Relaxed structures: P-6m2 MoP(0001) on P-3m1 TiTe2(0001)

4 cells of MoP(0001) on 3 of TiTe2(0001), with [11-20] along [1-100]; the film is strained by +1.4% and +1.4% in the plane and −0.8% along its normal. The learned potential PET-MAD placed the film on the substrate, for up to three pairs of terminations. DFT then relaxed up to 6 Å on each side of the interface, with the rest of the substrate held and the rest of the film rigid, and the same atoms of each slab alone.

The interface (16 Mo, 16 P, 12 Te and 6 Ti atoms), relaxed in r2SCAN+rVV10:
50
Lattice="0 6.5512 0 -5.6735 -3.2756 0 0 0 38.4" pbc="T T F"
Te -1.898 1.087 7.576
Te -3.789 4.363 7.576
Te -0.006 4.363 7.576
Ti -3.793 -0.014 9.293
Ti -1.902 3.262 9.293
Ti -0.011 6.538 9.293
Te -1.899 -1.093 11
Te -3.79 2.182 11
Te -0.007 2.182 11
Te -3.827 -2.167 14.218
Te -1.864 1.113 14.224
Te -0.006 4.324 14.219
Ti -3.713 0.04 15.876
Ti -1.976 3.327 15.878
Ti -0.007 6.456 15.878
Te -0.01 2.18 17.399
Te -3.787 2.185 17.762
Te -1.898 -1.091 17.876
Mo -2.934 0.611 19.936
Mo -5.579 2.231 19.937
Mo -2.849 3.714 19.936
Mo -0.001 2.184 20.018
P -4.714 -2.704 21.407
P -1.896 -1.09 21.399
P -4.765 0.55 21.408
P -1.88 2.155 21.405
Mo -2.85 0.551 23.028
Mo -5.669 2.197 23.028
Mo -2.836 3.812 23.028
Mo -0.003 2.186 23.053
P -1.895 -1.091 24.588
P -4.733 0.553 24.604
P -1.899 2.181 24.605
P -4.726 3.82 24.606
Mo -2.84 0.548 26.176
Mo -0.003 2.186 26.176
Mo -2.84 3.824 26.176
Mo -0.003 5.462 26.176
P -4.732 -2.727 27.755
P -1.895 -1.089 27.755
P -4.732 0.549 27.755
P -1.895 2.187 27.755
Mo -2.84 0.546 29.337
Mo -0.003 2.184 29.337
Mo -2.84 3.822 29.337
Mo -0.003 5.46 29.337
P -4.73 -2.73 30.894
P -1.893 -1.093 30.894
P -4.73 0.545 30.894
P -1.893 2.183 30.894

The strained slab of P-6m2 MoP(0001) alone (16 Mo and 16 P atoms), relaxed in r2SCAN+rVV10:
32
Lattice="0 6.5512 0 -5.6735 -3.2756 0 0 0 24" pbc="T T F"
Mo -2.844 0.547 6.572
Mo -0.007 2.184 6.572
Mo -2.844 3.822 6.572
Mo -0.007 5.46 6.572
P -4.736 -2.73 7.947
P -1.899 -1.092 7.947
P -4.736 0.546 7.947
P -1.899 2.184 7.947
Mo -2.843 0.549 9.611
Mo -0.006 2.187 9.611
Mo -2.843 3.825 9.611
Mo -0.006 5.462 9.611
P -4.734 -2.728 11.169
P -1.898 -1.09 11.169
P -4.734 0.548 11.169
P -1.898 2.186 11.169
Mo -2.843 0.548 12.753
Mo -0.007 2.186 12.753
Mo -2.843 3.824 12.753
Mo -0.007 5.462 12.753
P -4.735 -2.727 14.332
P -1.899 -1.089 14.332
P -4.735 0.549 14.332
P -1.899 2.186 14.332
Mo -2.843 0.546 15.914
Mo -0.006 2.184 15.914
Mo -2.843 3.822 15.914
Mo -0.006 5.459 15.914
P -4.733 -2.731 17.471
P -1.897 -1.093 17.471
P -4.733 0.545 17.471
P -1.897 2.183 17.471
